Relaxed structures from a DFT study of F on O's site next to interstitial H in HfSiO4 (I41/amd)

They can include metastable forms, forms that only their symmetry keeps from distorting, and reference structures, such as a clean host or a free molecule. Many lattices were held, and may come from another functional. Learned potentials proposed many of the starting structures, and made any amorphous part.

A supercell with the defect (1 F, 1 H, 16 Hf, 63 O and 16 Si atoms), relaxed in r2SCAN:
97
Lattice="-6.5812 -6.5812 -5.9708 -6.5812 6.5812 5.9708 -6.5812 6.5812 -5.9708" pbc="T T T"
O -13.166 0.459 -10.781
Si -13.158 1.669 -9.692
O -11.967 1.609 -8.586
O -14.389 1.655 -8.636
Hf -9.885 1.656 -8.208
O -9.874 -2.853 -7.798
O -9.873 -0.421 -7.784
O -16.432 3.723 -7.777
O -9.84 3.747 -7.832
O -13.546 3.677 -6.93
Si -9.869 -1.643 -6.719
Hf -13.191 1.625 -6.677
Si -16.458 4.948 -6.706
Si -9.884 4.939 -6.725
O -11.104 1.675 -6.291
O -8.684 1.681 -6.331
O -17.694 4.948 -5.653
O -11.105 4.879 -5.657
O -11.071 -1.65 -5.632
O -8.649 -1.648 -5.644
O -15.291 5.032 -5.581
O -8.672 4.951 -5.642
Hf -6.586 -1.591 -5.274
Si -9.878 1.65 -5.227
Hf -13.202 4.908 -5.201
Hf -6.594 4.956 -5.223
O -6.705 0.496 -4.889
O -6.515 -3.683 -4.791
O -13.162 0.41 -4.795
O -6.596 2.893 -4.805
O -13.156 7.001 -4.825
O -13.148 2.836 -4.746
O -9.857 0.424 -4.161
O -9.892 7.01 -4.155
O -9.859 2.851 -4.136
O -16.479 7.042 -4.126
Si -6.596 1.656 -3.753
Hf -9.829 -1.649 -3.721
Si -13.154 1.612 -3.701
Hf -9.878 4.93 -3.741
Hf -16.471 4.958 -3.729
Si -13.162 8.217 -3.745
F -5.284 -0.951 -3.573
O -7.69 -1.679 -3.347
O -14.386 4.938 -3.305
O -11.945 4.927 -3.313
O -7.804 4.943 -3.317
O -5.377 4.952 -3.318
O -5.362 1.645 -2.693
O -14.384 8.227 -2.674
O -11.954 8.226 -2.657
H -5.474 -2.694 -2.577
O -14.366 1.635 -2.624
O -11.934 1.608 -2.633
O -7.786 1.619 -2.645
Si -6.574 -1.845 -2.159
Hf -9.862 1.64 -2.237
Hf -3.284 1.656 -2.245
Si -13.162 4.933 -2.246
Si -6.59 4.92 -2.238
Hf -9.876 8.221 -2.236
O -9.84 -0.439 -1.839
O -3.293 -0.425 -1.831
O -9.846 3.711 -1.832
O -9.877 6.141 -1.831
O -6.504 -0.525 -1.179
O -13.163 3.728 -1.161
O -6.572 3.692 -1.173
O -13.165 6.156 -1.178
O -13.173 10.316 -1.168
O -6.597 6.123 -1.146
Hf -6.57 1.588 -0.772
Si -9.86 4.924 -0.758
Hf -13.184 8.253 -0.762
Hf -13.152 1.654 -0.73
O -11.072 1.643 -0.337
O -8.645 1.637 -0.321
O -4.5 1.643 -0.347
O -2.07 1.666 -0.318
O -11.106 8.224 -0.316
O -8.681 8.181 -0.343
O -11.075 4.904 0.313
O -8.648 4.931 0.33
Si -3.294 1.649 0.746
Si -9.868 1.659 0.75
Hf -6.554 4.912 0.735
Si -9.875 8.237 0.745
O -6.57 2.848 1.149
O -9.896 2.887 1.819
O -3.295 2.862 1.829
O -9.786 7.036 1.826
O -9.867 9.461 1.812
Hf -9.802 4.968 2.217
O -7.765 4.948 2.639
O -5.336 4.931 2.659
Si -6.556 4.948 3.73
O -6.581 6.159 4.81

A supercell with the defect (1 F, 1 H, 16 Hf, 63 O and 16 Si atoms), relaxed in HSE06:
97
Lattice="-6.5812 -6.5812 -5.9708 -6.5812 6.5812 5.9708 -6.5812 6.5812 -5.9708" pbc="T T T"
O -13.165 0.463 -10.782
Si -13.157 1.671 -9.692
O -11.968 1.613 -8.584
O -14.385 1.656 -8.632
Hf -9.883 1.656 -8.209
O -9.874 -2.851 -7.8
O -9.873 -0.424 -7.787
O -16.435 3.727 -7.78
O -9.847 3.75 -7.835
O -13.545 3.678 -6.921
Si -9.869 -1.643 -6.719
Hf -13.19 1.626 -6.675
Si -16.46 4.947 -6.706
Si -9.884 4.94 -6.726
O -11.1 1.671 -6.293
O -8.685 1.68 -6.332
O -11.102 4.885 -5.654
O -11.069 -1.65 -5.631
O -8.652 -1.647 -5.643
O -17.692 4.946 -5.65
O -8.675 4.948 -5.641
O -15.295 5.027 -5.579
Hf -6.587 -1.592 -5.276
Si -9.877 1.65 -5.227
Hf -13.204 4.908 -5.2
Hf -6.594 4.955 -5.222
O -6.695 0.497 -4.89
O -6.519 -3.687 -4.795
O -13.162 0.412 -4.797
O -6.593 2.89 -4.807
O -13.157 7.005 -4.827
O -13.146 2.833 -4.746
O -9.858 0.427 -4.158
O -9.888 7.013 -4.152
O -9.86 2.848 -4.135
O -16.476 7.045 -4.124
Si -6.595 1.655 -3.752
Hf -9.831 -1.648 -3.72
Si -13.153 1.612 -3.7
Hf -9.878 4.931 -3.742
Hf -16.472 4.958 -3.729
Si -13.16 8.218 -3.745
F -5.282 -0.968 -3.575
O -7.693 -1.678 -3.347
O -14.384 4.938 -3.308
O -11.948 4.929 -3.315
O -7.801 4.943 -3.32
O -5.38 4.951 -3.319
O -5.365 1.644 -2.687
O -14.379 8.227 -2.671
O -11.954 8.225 -2.656
H -5.488 -2.7 -2.574
O -14.364 1.633 -2.623
O -11.937 1.609 -2.629
O -7.783 1.619 -2.644
Si -6.584 -1.846 -2.154
Hf -9.862 1.64 -2.237
Hf -3.284 1.656 -2.245
Si -13.162 4.934 -2.246
Si -6.59 4.921 -2.238
Hf -9.874 8.221 -2.237
O -9.842 -0.442 -1.839
O -3.288 -0.426 -1.834
O -9.846 3.715 -1.836
O -9.875 6.14 -1.834
O -6.512 -0.529 -1.174
O -13.164 3.731 -1.159
O -6.572 3.697 -1.171
O -13.166 6.153 -1.175
O -13.17 10.318 -1.166
O -6.596 6.121 -1.144
Hf -6.57 1.589 -0.771
Si -9.86 4.925 -0.76
Hf -13.182 8.253 -0.762
Hf -13.152 1.654 -0.73
O -11.069 1.645 -0.338
O -8.648 1.638 -0.324
O -4.497 1.643 -0.348
O -2.073 1.666 -0.321
O -11.101 8.227 -0.32
O -8.682 8.183 -0.344
O -11.072 4.904 0.311
O -8.65 4.932 0.331
Si -3.293 1.649 0.746
Si -9.867 1.66 0.75
Hf -6.553 4.913 0.734
Si -9.875 8.239 0.744
O -6.57 2.847 1.148
O -9.891 2.885 1.82
O -3.294 2.86 1.83
O -9.791 7.039 1.826
O -9.869 9.458 1.816
Hf -9.795 4.969 2.213
O -7.762 4.948 2.637
O -5.34 4.933 2.657
Si -6.556 4.949 3.73
O -6.581 6.157 4.813

A supercell with the defect (1 F, 1 H, 16 Hf, 63 O and 16 Si atoms), relaxed in PBEsol:
97
Lattice="-6.5812 -6.5812 -5.9708 -6.5812 6.5812 5.9708 -6.5812 6.5812 -5.9708" pbc="T T T"
O -13.167 0.458 -10.789
Si -13.159 1.672 -9.693
O -11.963 1.601 -8.578
O -14.39 1.655 -8.625
Hf -9.884 1.654 -8.207
O -9.879 -2.855 -7.809
O -9.875 -0.419 -7.794
O -16.432 3.72 -7.79
O -9.843 3.744 -7.834
O -13.51 3.684 -6.945
Si -9.876 -1.643 -6.72
Hf -13.189 1.632 -6.681
Si -16.455 4.946 -6.709
Si -9.878 4.94 -6.718
O -11.104 1.675 -6.3
O -8.68 1.682 -6.339
O -8.652 -1.65 -5.64
O -11.076 -1.65 -5.621
O -17.692 4.945 -5.643
O -11.101 4.882 -5.641
O -15.282 5.024 -5.58
O -8.665 4.95 -5.628
Hf -6.599 -1.592 -5.277
Si -9.876 1.651 -5.226
Hf -13.198 4.909 -5.215
Hf -6.592 4.957 -5.22
O -6.701 0.493 -4.899
O -6.522 -3.683 -4.809
O -13.164 0.408 -4.805
O -13.15 2.84 -4.763
O -6.595 2.895 -4.816
O -13.157 6.998 -4.837
O -9.857 0.422 -4.151
O -9.857 2.854 -4.123
O -16.475 7.037 -4.118
O -9.889 7.007 -4.142
Si -6.595 1.656 -3.753
Hf -9.827 -1.649 -3.72
Si -13.155 1.615 -3.704
Hf -9.881 4.931 -3.734
Hf -16.471 4.957 -3.731
Si -13.162 8.216 -3.747
F -5.316 -0.922 -3.52
O -7.695 -1.673 -3.361
O -14.392 4.939 -3.318
O -11.946 4.928 -3.325
O -7.809 4.942 -3.322
O -5.377 4.953 -3.327
O -5.36 1.655 -2.681
O -14.386 8.226 -2.665
H -5.466 -2.761 -2.647
O -14.371 1.638 -2.618
O -11.934 1.613 -2.626
O -7.788 1.617 -2.637
O -11.951 8.226 -2.65
Si -13.165 4.935 -2.251
Si -6.531 -1.835 -2.195
Hf -9.863 1.64 -2.236
Hf -3.285 1.658 -2.244
Si -6.591 4.921 -2.235
Hf -9.877 8.222 -2.236
O -9.843 -0.437 -1.847
O -3.287 -0.423 -1.836
O -9.862 3.712 -1.83
O -9.89 6.145 -1.831
O -6.49 -0.522 -1.176
O -13.163 3.729 -1.153
O -6.573 3.691 -1.161
O -13.169 6.16 -1.171
O -13.172 10.316 -1.157
O -6.599 6.127 -1.135
Hf -6.569 1.586 -0.773
Hf -13.183 8.255 -0.764
Hf -13.153 1.655 -0.732
Si -9.872 4.927 -0.745
O -4.502 1.643 -0.355
O -8.678 8.184 -0.351
O -11.075 1.642 -0.345
O -8.643 1.637 -0.332
O -2.069 1.665 -0.329
O -11.108 8.228 -0.327
O -8.653 4.93 0.346
O -11.084 4.914 0.35
Si -3.294 1.648 0.747
Hf -6.559 4.913 0.735
Si -9.877 8.237 0.745
Si -9.867 1.659 0.75
O -6.573 2.85 1.139
O -9.897 2.887 1.832
O -3.294 2.864 1.838
O -9.798 7.031 1.837
O -9.868 9.461 1.823
Hf -9.807 4.965 2.231
O -7.772 4.948 2.632
O -5.337 4.932 2.648
Si -6.556 4.95 3.73
O -6.582 6.164 4.819

A supercell with the defect (1 F, 1 H, 16 Hf, 63 O and 16 Si atoms), relaxed in RPBE:
97
Lattice="-6.5812 -6.5812 -5.9708 -6.5812 6.5812 5.9708 -6.5812 6.5812 -5.9708" pbc="T T T"
O -13.168 0.454 -10.782
Si -13.159 1.67 -9.694
O -11.962 1.593 -8.586
O -14.396 1.653 -8.639
Hf -9.885 1.655 -8.208
O -9.881 -2.857 -7.801
O -9.875 -0.414 -7.782
O -16.433 3.716 -7.777
O -9.842 3.744 -7.827
O -13.522 3.681 -6.957
Si -9.878 -1.643 -6.721
Hf -13.188 1.631 -6.683
Si -16.454 4.947 -6.709
Si -9.878 4.941 -6.717
O -11.108 1.682 -6.29
O -8.679 1.687 -6.332
O -8.649 -1.656 -5.651
O -17.696 4.947 -5.654
O -11.105 4.874 -5.652
O -11.08 -1.649 -5.631
O -8.662 4.949 -5.637
O -15.28 5.036 -5.588
Hf -6.6 -1.594 -5.277
Si -9.876 1.652 -5.226
Hf -13.198 4.908 -5.217
Hf -6.593 4.958 -5.221
O -6.712 0.49 -4.892
O -6.512 -3.68 -4.797
O -13.163 0.405 -4.796
O -13.151 2.844 -4.754
O -6.6 2.899 -4.806
O -13.152 6.994 -4.827
O -9.857 0.417 -4.165
O -9.892 7.002 -4.154
O -9.852 2.856 -4.13
O -16.479 7.035 -4.126
Si -6.597 1.657 -3.754
Hf -9.824 -1.649 -3.719
Si -13.155 1.615 -3.706
Hf -9.881 4.93 -3.734
Hf -16.471 4.958 -3.731
Si -13.162 8.215 -3.747
F -5.312 -0.908 -3.498
O -7.693 -1.677 -3.352
O -14.396 4.938 -3.308
O -11.943 4.926 -3.317
O -7.814 4.944 -3.31
O -5.374 4.953 -3.317
O -5.356 1.663 -2.695
O -14.391 8.226 -2.678
O -11.949 8.226 -2.658
H -5.469 -2.754 -2.642
O -14.373 1.641 -2.627
O -11.929 1.612 -2.638
O -7.791 1.612 -2.644
Si -13.165 4.935 -2.251
Si -6.524 -1.839 -2.197
Hf -9.862 1.64 -2.236
Hf -3.284 1.66 -2.244
Si -6.592 4.919 -2.234
Hf -9.878 8.221 -2.235
O -9.837 -0.434 -1.841
O -3.282 -0.417 -1.822
O -9.865 3.708 -1.818
O -9.894 6.147 -1.82
O -6.483 -0.522 -1.186
O -13.161 3.726 -1.162
O -6.574 3.685 -1.171
O -13.167 6.164 -1.182
O -13.171 10.312 -1.168
O -6.6 6.129 -1.145
Hf -6.568 1.582 -0.774
Hf -13.184 8.254 -0.765
Hf -13.152 1.655 -0.733
Si -9.875 4.927 -0.743
O -11.077 1.638 -0.337
O -8.639 1.638 -0.319
O -4.504 1.645 -0.347
O -2.064 1.67 -0.317
O -11.114 8.224 -0.313
O -8.675 8.179 -0.344
O -11.089 4.916 0.346
O -8.651 4.929 0.337
Si -3.294 1.649 0.747
Hf -6.559 4.912 0.734
Si -9.875 8.236 0.745
Si -9.868 1.659 0.75
O -6.571 2.853 1.149
O -9.903 2.891 1.821
O -3.297 2.867 1.829
O -9.789 7.029 1.828
O -9.863 9.467 1.809
Hf -9.806 4.965 2.233
O -7.774 4.944 2.641
O -5.331 4.932 2.659
Si -6.554 4.95 3.729
O -6.583 6.167 4.808
